Relaxed structures: I-42d AgInTe2(001) on P21/c Ag2SiS3(001)

1 cell of AgInTe2(001) on 1 of Ag2SiS3(001), with [100] along [100]; the film is strained by +1.8% and +1.4% in the plane and −2.3% along its normal. The learned potential PET-MAD placed the film on the substrate, for up to three pairs of terminations. DFT then relaxed up to 6 Å on each side of the interface, with the rest of the substrate held and the rest of the film rigid, and the same atoms of each slab alone.

The interface (23 Ag, 7 In, 24 S, 8 Si and 14 Te atoms), relaxed in r2SCAN+rVV10:
76
Lattice="6.5875 0 0 0 6.6115 0 0 0 60.48" pbc="T T F"
Ag 1.052 6.537 7.822
S 6.018 1.668 7.899
S 2.569 4.672 8.042
Ag 0.326 3.821 8.83
S 3.085 1.165 9.604
Si 5.247 1.034 9.739
Si 3.2 5.605 9.809
S 5.347 5.491 10.052
Ag 1.731 2.574 11.194
S 5.893 2.005 11.489
S 2.252 4.991 11.583
Ag 0.806 0.223 12.712
Ag 4.195 3.529 12.681
S 2.739 1.676 13.808
S 5.68 5.317 13.86
Ag 3.27 5.88 14.34
S 6.185 2.176 15.301
Si 1.756 2.28 15.56
Si 6.295 4.332 15.598
S 1.866 4.436 15.857
Ag 4.781 0.731 16.817
S 2.371 1.294 17.297
S 5.312 4.935 17.349
Ag 0.658 6.388 18.445
Ag 3.855 3.083 18.476
S 5.789 1.629 19.573
S 2.142 4.6 19.625
Ag 6.32 4.037 20.104
S 2.647 1.13 21.065
Si 4.806 1.026 21.324
Si 2.757 5.585 21.362
S 4.916 5.482 21.621
Ag 1.243 2.574 22.582
S 5.421 2.011 23.061
S 1.774 4.982 23.113
Ag 0.318 0.223 24.241
Ag 3.708 3.529 24.21
S 2.295 1.678 25.316
S 5.186 5.304 25.422
Ag 2.673 5.79 25.771
S 5.78 2.14 26.743
Si 1.335 2.272 27.1
Si 5.799 4.274 27.155
S 1.358 4.428 27.473
Ag 4.261 0.489 27.849
S 1.965 1.18 28.756
S 4.648 4.811 28.827
Ag 3.813 2.524 29.733
Te 6.106 1.686 30.961
Ag 5.536 5.616 31.082
In 4.298 2.43 32.81
Te 2.035 1.134 33.645
Te 5.503 4.746 33.738
Ag 0.532 2.884 35.23
In 3.713 6.254 35.321
Te 5.423 1.277 36.847
Te 2.113 4.554 36.848
Ag 3.771 2.916 38.395
In 0.476 6.224 38.4
Te 5.403 4.574 39.949
Te 2.138 1.257 39.951
In 0.474 2.913 41.497
Ag 3.772 6.219 41.495
Te 5.407 1.249 43.045
Te 2.129 4.583 43.044
In 3.77 2.918 44.596
Ag 0.477 6.222 44.592
Te 2.11 1.269 46.145
Te 5.431 4.563 46.148
Ag 0.315 2.723 47.7
In 3.784 6.266 47.676
Te 2.123 4.48 49.096
Te 5.282 1.268 49.434
In 0.043 5.694 50.537
Ag 4.096 3.865 50.825
Te 5.96 4.259 52.668

The strained slab of I-42d AgInTe2(001) alone (7 Ag, 7 In and 14 Te atoms), relaxed in r2SCAN+rVV10:
28
Lattice="6.5875 0 0 0 6.6115 0 0 0 35.84" pbc="T T F"
Te 5.782 1.84 6.761
Ag 6.143 6.569 8.595
In 4.292 2.485 8.845
Te 2.114 1.15 9.984
Te 5.491 4.589 10.299
Ag 0.649 2.783 11.688
In 3.727 6.257 11.732
Te 5.431 1.29 13.267
Te 2.121 4.567 13.268
Ag 3.779 2.929 14.815
In 0.484 6.237 14.819
Te 2.146 1.27 16.371
Te 5.411 4.587 16.368
In 0.483 2.926 17.917
Ag 3.78 6.232 17.915
Te 5.415 1.262 19.464
Te 2.137 4.596 19.463
In 3.778 2.931 21.016
Ag 0.485 6.235 21.012
Te 2.118 1.282 22.565
Te 5.439 4.576 22.568
Ag 0.323 2.736 24.119
In 3.792 6.279 24.096
Te 2.131 4.492 25.516
Te 5.29 1.281 25.854
In 0.051 5.707 26.957
Ag 4.104 3.878 27.244
Te 5.968 4.271 29.087

The interface (23 Ag, 7 In, 24 S, 8 Si and 14 Te atoms), relaxed in r2SCAN+rVV10:
76
Lattice="6.5875 0 0 0 6.6115 0 0 0 60.48" pbc="T T F"
Ag 4.303 3.221 7.648
S 6.163 1.689 7.809
S 2.569 4.848 7.783
Ag 0.416 3.919 8.65
S 3.099 1.187 9.44
Si 5.276 1.073 9.607
Si 3.235 5.642 9.602
S 5.388 5.536 9.876
Ag 1.721 2.577 11.024
S 5.896 2.011 11.378
S 2.267 4.996 11.357
Ag 0.806 0.223 12.547
Ag 4.195 3.529 12.516
S 2.739 1.676 13.643
S 5.68 5.317 13.695
Ag 3.27 5.88 14.175
S 6.185 2.176 15.135
Si 1.756 2.28 15.394
Si 6.295 4.332 15.432
S 1.866 4.436 15.691
Ag 4.781 0.731 16.652
S 2.371 1.294 17.132
S 5.312 4.935 17.183
Ag 3.855 3.083 18.311
Ag 0.658 6.388 18.28
S 5.789 1.629 19.407
S 2.142 4.6 19.459
Ag 6.32 4.037 19.939
S 2.647 1.13 20.899
Si 4.806 1.026 21.159
Si 2.757 5.585 21.196
S 4.916 5.482 21.456
Ag 1.243 2.574 22.416
S 5.421 2.011 22.896
S 1.774 4.982 22.948
Ag 3.708 3.529 24.044
Ag 0.318 0.223 24.075
S 2.266 1.678 25.215
S 5.188 5.329 25.217
Ag 2.724 5.827 25.604
S 5.714 2.198 26.626
Si 1.271 2.289 26.973
Si 5.807 4.352 26.97
S 1.381 4.452 27.239
Ag 4.099 0.617 27.825
S 1.899 1.361 28.742
S 4.809 4.928 28.712
Ag 6.465 0.068 29.352
Te 4.883 2.008 30.754
Ag 5 6.361 32.148
In 0.149 2.425 32.634
Te 2.309 1.059 33.698
Te 5.518 4.541 34.045
Ag 3.718 2.737 35.414
In 0.664 6.234 35.475
Te 5.545 1.258 37.006
Te 2.267 4.535 37.007
Ag 0.609 2.897 38.554
In 3.904 6.205 38.558
Te 2.242 1.238 40.11
Te 5.564 4.555 40.107
In 3.905 2.894 41.656
Ag 0.608 6.2 41.654
Te 5.56 1.229 43.204
Te 2.251 4.563 43.202
In 0.61 2.899 44.755
Ag 3.902 6.203 44.751
Te 2.27 1.249 46.304
Te 5.536 4.543 46.307
In 0.595 6.247 47.835
Ag 4.065 2.704 47.859
Te 2.256 4.46 49.255
Te 5.685 1.249 49.593
In 4.337 5.675 50.696
Ag 0.284 3.846 50.984
Te 5.007 4.239 52.827
